Relaxed surfaces of Ti8N5 (P-4m2)

Miller indices refer to the conventional cell with roughly a = 4.2 Å, c = 8.6 Å. A slab's termination, or an adsorbate's site, needn't be the most stable one. Unless it was free, the lattice is the bulk crystal's, which may come from another functional.

A (001) slab with O added as an adsorbate (N10OTi16), relaxed in RPBE with the first 14 atoms held:
27
Lattice="4.2255 4.2255 0 -4.2255 4.2255 0 0 0 21.4244" pbc="T T F"
N 0 0 6.141
N 0 4.225 6.141
N -2.113 2.113 6.163
N 2.113 2.113 6.163
Ti -2.113 4.225 6.269
Ti 2.113 4.225 6.269
Ti 0 2.113 6.393
Ti 0 6.338 6.393
Ti 0 0 8.322
Ti 0 4.225 8.322
N 0 2.113 8.401
N 0 6.338 8.401
Ti -2.113 2.113 8.458
Ti 2.113 2.113 8.458
N -2.109 2.114 10.549
Ti 0.001 2.113 10.471
N 2.111 2.114 10.549
Ti 0.001 6.34 10.469
Ti -2.111 4.227 10.66
Ti 2.113 4.226 10.66
Ti -2.106 6.339 12.566
Ti 2.109 6.339 12.566
Ti 0.002 4.274 12.674
Ti 0.001 8.404 12.674
N -2.111 4.227 12.86
N 2.115 4.227 12.861
O 0.001 6.339 12.855

A (100) slab with O added as an adsorbate (N20OTi32), relaxed in RPBE with the first 26 atoms held:
53
Lattice="8.4509 0 0 0 8.6643 0 0 0 21.0382" pbc="T T F"
N 2.113 0.079 5.966
N 6.338 0.079 5.966
N 2.113 4.322 6.005
N 6.338 4.322 6.005
N 0 6.526 6.023
N 4.225 6.526 6.023
Ti 2.113 2.209 6.198
Ti 6.338 2.209 6.198
Ti 0 4.529 6.227
Ti 4.225 4.529 6.227
Ti 2.113 6.455 6.212
Ti 6.338 6.455 6.212
Ti 0 8.523 6.193
Ti 4.225 8.523 6.193
N 0 0 8.213
N 4.225 0 8.213
Ti 2.113 0.141 8.213
Ti 6.338 0.141 8.213
Ti 0 2.081 8.213
Ti 4.225 2.081 8.213
N 2.113 2.16 8.213
N 6.338 2.16 8.213
Ti 2.113 4.201 8.213
Ti 6.338 4.201 8.213
Ti 0 6.583 8.213
Ti 4.225 6.583 8.213
Ti 2.115 2.19 10.295
Ti 6.336 2.19 10.295
N 2.12 4.319 10.283
N 6.331 4.319 10.283
Ti 4.225 4.428 10.349
Ti 2.127 6.45 10.333
Ti 6.324 6.45 10.333
N 0 6.49 10.303
N 4.225 6.494 10.308
Ti 0 8.544 10.321
Ti 4.225 8.539 10.322
N 2.115 8.662 10.303
N 6.336 8.662 10.303
Ti 0 4.422 10.391
Ti 2.1 0.134 12.291
Ti 6.35 0.133 12.291
Ti 2.049 4.156 12.286
Ti 6.402 4.156 12.286
Ti 0 6.563 12.342
Ti 4.225 1.997 12.418
Ti 0 2.064 12.39
Ti 4.225 6.552 12.36
N 2.135 2.146 12.55
N 6.315 2.146 12.549
O 0 4.357 12.605
N 0 8.625 12.559
N 4.225 8.606 12.558

A (100) slab with O added as an adsorbate (N20OTi32), relaxed in RPBE with the first 26 atoms held:
53
Lattice="8.4509 0 0 0 8.6643 0 0 0 21.0382" pbc="T T F"
N 2.113 2.164 5.962
N 6.338 2.164 5.962
N 0 8.622 5.975
N 4.225 8.622 5.975
Ti 0 2.015 6.119
Ti 4.225 2.015 6.119
Ti 2.113 0.138 6.23
Ti 6.338 0.138 6.23
Ti 2.113 4.196 6.223
Ti 6.338 4.196 6.223
Ti 0 6.563 6.166
Ti 4.225 6.563 6.166
N 2.113 0 8.213
N 6.338 0 8.213
Ti 2.113 2.217 8.213
Ti 6.338 2.217 8.213
N 2.113 4.332 8.213
N 6.338 4.332 8.213
Ti 0 4.463 8.213
Ti 4.225 4.463 8.213
Ti 2.113 6.448 8.213
Ti 6.338 6.448 8.213
N 0 6.504 8.213
N 4.225 6.504 8.213
Ti 0 8.523 8.213
Ti 4.225 8.523 8.213
N 0 0.002 10.325
N 4.225 0.006 10.335
Ti 2.099 0.126 10.285
Ti 6.351 0.126 10.285
N 2.112 2.171 10.308
N 6.338 2.171 10.308
Ti 2.107 4.23 10.286
Ti 6.344 4.23 10.286
Ti 0 6.579 10.307
Ti 4.226 6.585 10.315
Ti 0 2.096 10.354
Ti 4.225 2.095 10.414
Ti 2.176 2.214 12.321
Ti 6.274 2.213 12.321
Ti 0 4.514 12.295
Ti 4.225 4.49 12.298
Ti 2.117 6.448 12.297
Ti 6.333 6.448 12.298
Ti 0 8.514 12.335
Ti 4.225 8.532 12.339
N 2.1 0.044 12.547
N 6.351 0.045 12.547
N 2.092 4.325 12.513
N 6.358 4.325 12.514
N 0 6.517 12.487
N 4.225 6.512 12.513
O 4.225 2.171 12.565
